Relaxed point defects in TiPb2Sc4O12 (P-1)

Each is one defect in a periodic cell, named by the atoms that it adds and removes. Nearby atoms may have rearranged, and its site needn't be the most stable one. Unless it was free, the lattice is the bulk crystal's, which may come from another functional.

One O vacancy (O71Pb12Sc24Ti6), relaxed in r2SCAN:
113
Lattice="-6.0508 -7.4204 5.878 -5.9479 -22.1715 17.7117 -2.7663 -3.6587 17.7766" pbc="T T T"
Pb -0.933 -2.442 2.348
Sc -2.133 -4.848 5.185
O -1.269 -3.114 6.06
O -4.182 -7.898 6.34
O -3.315 -5.114 6.888
Sc -2.775 -6.925 7.624
O -2.772 -8.975 8.344
O -4.933 -10.459 8.375
Pb -2.127 -3.498 8.366
O -4.12 -7.06 9.39
O -6.275 -8.757 9.953
Sc -4.145 -9.085 10.09
O -3.801 -10.988 10.752
Sc -2.974 -6.103 11.05
O -5.764 -12.818 11.579
Ti -6.014 -14.809 11.813
Ti -6.982 -8.726 11.795
O -4.133 -15.215 12.271
O -5.115 -9.044 12.276
Sc -4.844 -11.17 12.608
O -4.018 -6.277 12.891
O -6.655 -14.654 13.632
Sc -3.671 -8.175 13.552
Pb -6.921 -17.192 14.114
O -3.685 -10.194 14.245
Pb -2.744 -4.888 14.173
O -4.874 -17.801 14.267
O -5.977 -11.549 14.276
O -8.03 -13.069 15.209
O -5.037 -8.232 15.249
Pb -5.967 -13.49 15.336
Sc -5.05 -10.27 15.897
O -6.192 -16.27 15.955
O -7.094 -9.866 16.027
O -4.741 -12.151 16.663
Sc -8.073 -19.683 16.922
Sc -3.935 -7.299 16.969
O -5.772 -20.241 17.342
O -8.744 -15.643 17.253
O -3.696 -9.405 17.279
O -6.601 -14.082 17.466
Ti -6.863 -15.954 17.699
Ti -7.842 -9.874 17.759
O -7.133 -18.043 17.983
O -8.094 -11.842 17.965
O -6.07 -10.247 18.381
Sc -5.764 -12.334 18.51
O -9.139 -19.827 18.738
O -4.981 -7.473 18.828
Sc -8.746 -21.713 19.381
O -6.588 -21.898 19.491
O -7.57 -15.905 19.549
Sc -4.638 -9.364 19.567
Pb -7.783 -18.372 20.015
O -8.753 -23.724 20.144
O -6.745 -12.928 20.215
O -4.609 -11.406 20.226
O -7.954 -20.286 21.092
O -8.912 -14.253 21.146
O -10.143 -21.806 21.15
Pb -6.842 -14.889 21.319
O -5.993 -9.518 21.275
O -8.114 -11.317 21.842
Sc -10.118 -23.846 21.871
O -7.225 -17.402 21.867
Sc -5.989 -11.548 21.973
O -9.82 -25.77 22.505
O -5.608 -13.496 22.563
Sc -8.972 -20.832 22.818
O -8.76 -22.924 23.148
O -6.631 -21.357 23.335
O -7.574 -15.28 23.395
Ti -8.819 -11.162 23.645
Ti -7.945 -17.227 23.667
O -8.19 -19.163 23.913
O -9.142 -13.048 23.916
O -5.984 -17.69 24.128
Sc -10.998 -26.079 24.221
O -11.051 -23.92 24.171
Sc -6.637 -13.651 24.439
O -10.063 -21.012 24.643
Sc -9.687 -22.822 25.258
O -7.58 -23.128 25.421
O -8.539 -17.021 25.479
Pb -8.759 -19.621 25.985
O -11.676 -26.318 26.167
O -6.722 -20.252 26.157
O -10.961 -23.24 27.044
O -8.935 -21.557 27.042
O -9.905 -15.447 27.095
Pb -11.958 -28.379 27.199
Pb -7.843 -16.056 27.301
O -8.075 -18.591 27.763
Sc -11.2 -25.111 28.057
O -10.647 -27 28.514
Sc -9.853 -22.139 28.797
O -9.635 -24.252 29.101
O -10.638 -18.062 29.123
O -7.61 -22.579 29.329
O -9.074 -20.396 29.812
Sc -11.716 -27.242 30.328
O -10.961 -22.296 30.586
Sc -10.624 -24.189 31.299
O -8.501 -24.439 31.399
O -10.591 -26.223 32
O -11.986 -24.307 33.019
O -9.854 -22.779 32.966
Pb -12.923 -29.644 33.142
Sc -11.994 -26.323 33.739
O -11.634 -28.239 34.391
O -10.6 -25.464 35.02
Sc -12.663 -28.381 36.223
Pb -13.835 -30.833 38.992
